Relaxed structures from a DFT study of these cases:
- interstitial Cl in Al5Mo (R-3c)
- off-center Cl on Al's site in Al5Mo (R-3c)
- off-center Cl on Mo's site in Al5Mo (R-3c)

They can include metastable forms and reference structures, such as a clean host or a free molecule. Learned potentials proposed many of the starting structures, and made any amorphous part.

A periodic cell (Al160ClMo31), relaxed in r2SCAN:
192
Lattice="-9.8072 5.6622 8.7385 9.8072 5.6622 8.7385 0 11.3244 -8.7385" pbc="T T T"
Al -0.774 9.956 -6.529
Al 2.452 13.058 -4.491
Mo -0.001 5.665 -4.365
Al -0.015 8.495 -4.421
Al -2.47 12.738 -4.428
Al -0.121 11.33 -4.282
Cl 2.89 10.79 -4.183
Al -1.6 5.632 -2.183
Al 0.799 7.134 -2.197
Al -1.625 8.541 -2.165
Al 0.857 9.847 -2.172
Al -1.736 11.309 -2.152
Al 0.859 12.722 -2.189
Al -4.066 12.78 -2.189
Al 5.745 12.804 -2.153
Al -6.511 14.12 -2.19
Al -1.588 14.08 -2.196
Al 3.301 14.117 -2.168
Al 0.768 15.55 -2.187
Al 5.675 15.574 -2.176
Al 3.268 11.275 -1.965
Al -0.01 2.836 -0.093
Al -2.458 7.075 -0.055
Al -4.915 11.341 -0.054
Al -7.353 15.573 -0.054
Al -2.435 15.554 -0.086
Al 2.45 15.568 -0.054
Al 7.367 15.569 -0.051
Al 2.462 7.064 -0.047
Mo -0.017 8.486 0.024
Al -0.008 11.311 -0.043
Al 4.95 11.314 0.019
Mo -7.358 12.748 -0.004
Mo -2.456 12.736 0
Mo 2.457 12.746 0.039
Mo 7.353 12.734 0.002
Al 0.009 14.13 0.047
Al -4.88 14.15 0.026
Mo 0.005 16.977 -0.007
Mo 4.902 16.985 0.006
Al 0.003 5.672 0.053
Al -2.467 9.908 0.08
Al 2.436 9.863 0.063
Al 4.906 14.156 0.076
Al 1.559 2.921 2.117
Al -5.712 15.594 2.1
Al -3.247 16.935 2.129
Al -8.224 16.952 2.112
Al -5.665 18.354 2.149
Al -0.786 1.425 2.156
Al -0.856 4.219 2.18
Al 4.05 4.179 2.189
Al -3.225 5.662 2.182
Al 1.676 5.687 2.17
Al -0.851 7.122 2.186
Al 4.064 7.117 2.195
Al 1.607 8.449 2.2
Al 6.518 8.449 2.198
Al -3.301 8.452 2.188
Al -5.68 9.93 2.181
Al -0.774 9.909 2.194
Al 4.133 9.905 2.202
Al -8.204 11.392 2.181
Al -3.309 11.382 2.185
Al 1.612 11.357 2.194
Al 6.529 11.367 2.209
Al -0.829 12.692 2.178
Al 4.067 12.696 2.205
Al -5.771 12.762 2.201
Al -8.072 14.219 2.231
Al -3.175 14.151 2.159
Al 1.684 14.152 2.193
Al 6.607 14.158 2.191
Al -0.822 15.6 2.178
Al 4.064 15.607 2.191
Al 1.617 16.941 2.185
Al 6.521 16.934 2.183
Al 4.138 18.396 2.184
Al -4.903 5.663 4.296
Al -0.009 5.665 4.307
Al 4.915 5.666 4.311
Al -7.354 9.921 4.306
Al -2.457 9.909 4.307
Al 2.452 9.912 4.319
Al 7.359 9.913 4.317
Al -4.836 14.089 4.307
Al -0.002 14.15 4.311
Al 4.904 14.155 4.313
Al -2.37 18.446 4.306
Al 2.453 18.401 4.31
Mo 0.014 2.824 4.351
Al -2.449 4.239 4.428
Al 2.451 4.348 4.428
Mo -2.45 7.073 4.362
Mo 2.452 7.078 4.379
Mo 7.356 7.074 4.371
Al -4.91 8.496 4.423
Al -0.001 8.492 4.431
Al 4.906 8.496 4.436
Mo -4.896 11.315 4.37
Mo -0.002 11.323 4.378
Mo 4.905 11.325 4.388
Al -7.34 12.735 4.441
Al -2.443 12.731 4.427
Al 2.45 12.739 4.439
Al 7.358 12.748 4.435
Mo -2.447 15.575 4.36
Mo 2.448 15.57 4.374
Mo 7.326 15.569 4.377
Al 0.009 16.978 4.429
Al 4.897 16.982 4.429
Al -4.644 17.115 4.387
Al -4.127 4.241 6.533
Al -6.512 5.701 6.531
Al -1.611 5.698 6.547
Al -4.058 7.034 6.531
Al -6.584 8.486 6.545
Al -1.68 8.493 6.545
Al 8.121 8.496 6.546
Al -8.954 9.974 6.547
Al -4.129 15.514 6.549
Al 3.301 5.713 6.571
Al 0.842 7.026 6.554
Al 5.746 7.037 6.555
Al 3.218 8.498 6.558
Al -4.059 9.931 6.553
Al 0.842 9.953 6.557
Al 5.749 9.957 6.56
Al -6.493 11.258 6.563
Al -1.613 11.275 6.558
Al 3.292 11.283 6.562
Al -4.122 12.704 6.586
Al 0.759 12.743 6.557
Al 5.668 12.744 6.56
Al -6.498 14.187 6.57
Al -1.63 14.199 6.555
Al 3.285 14.203 6.56
Al 0.834 15.529 6.556
Al 5.723 15.534 6.565
Al -1.703 16.984 6.552
Al 3.214 16.991 6.557
Al 0.842 18.447 6.554
Al -1.593 19.788 6.571
Mo -4.873 5.663 8.674
Al -4.904 8.471 8.674
Al 0.003 8.492 8.674
Al 4.9 8.492 8.678
Mo -7.353 9.901 8.734
Mo -2.45 9.897 8.741
Mo 2.449 9.908 8.738
Mo 7.355 9.907 8.737
Al -2.448 12.735 8.692
Al 2.446 12.745 8.679
Mo -0.008 14.159 8.737
Mo 4.895 14.156 8.743
Al -0.009 16.993 8.671
Al -7.353 7.074 8.755
Al -2.443 7.082 8.775
Al 2.451 7.077 8.801
Al 7.346 7.073 8.787
Al -4.902 11.302 8.818
Al -0.003 11.325 8.8
Al 4.899 11.326 8.8
Mo -4.885 14.13 8.778
Al -2.462 15.562 8.803
Al 2.442 15.582 8.799
Al 0.017 19.823 8.808
Al -0.75 7.074 10.904
Al -3.296 8.527 10.916
Al 1.616 8.537 10.921
Al 6.51 8.534 10.915
Al -0.84 9.864 10.92
Al 4.06 9.864 10.917
Al -3.219 11.322 10.925
Al 1.685 11.326 10.918
Al -0.839 12.788 10.928
Al 4.056 12.791 10.918
Al 1.607 14.123 10.92
Al -0.772 15.576 10.925
Al -0.841 18.356 10.922
Al 0.002 11.326 13.043
Mo -4.897 8.496 13.11
Mo 0.004 8.492 13.102
Mo 4.906 8.49 13.096
Mo 2.451 12.745 13.092
Al -2.445 9.915 13.171
Al 2.455 9.909 13.158
Al 0.003 14.167 13.167
Al 0.775 9.91 15.284
Al -1.61 11.371 15.286
Al 0.844 12.702 15.273
Mo -0.018 11.337 17.44
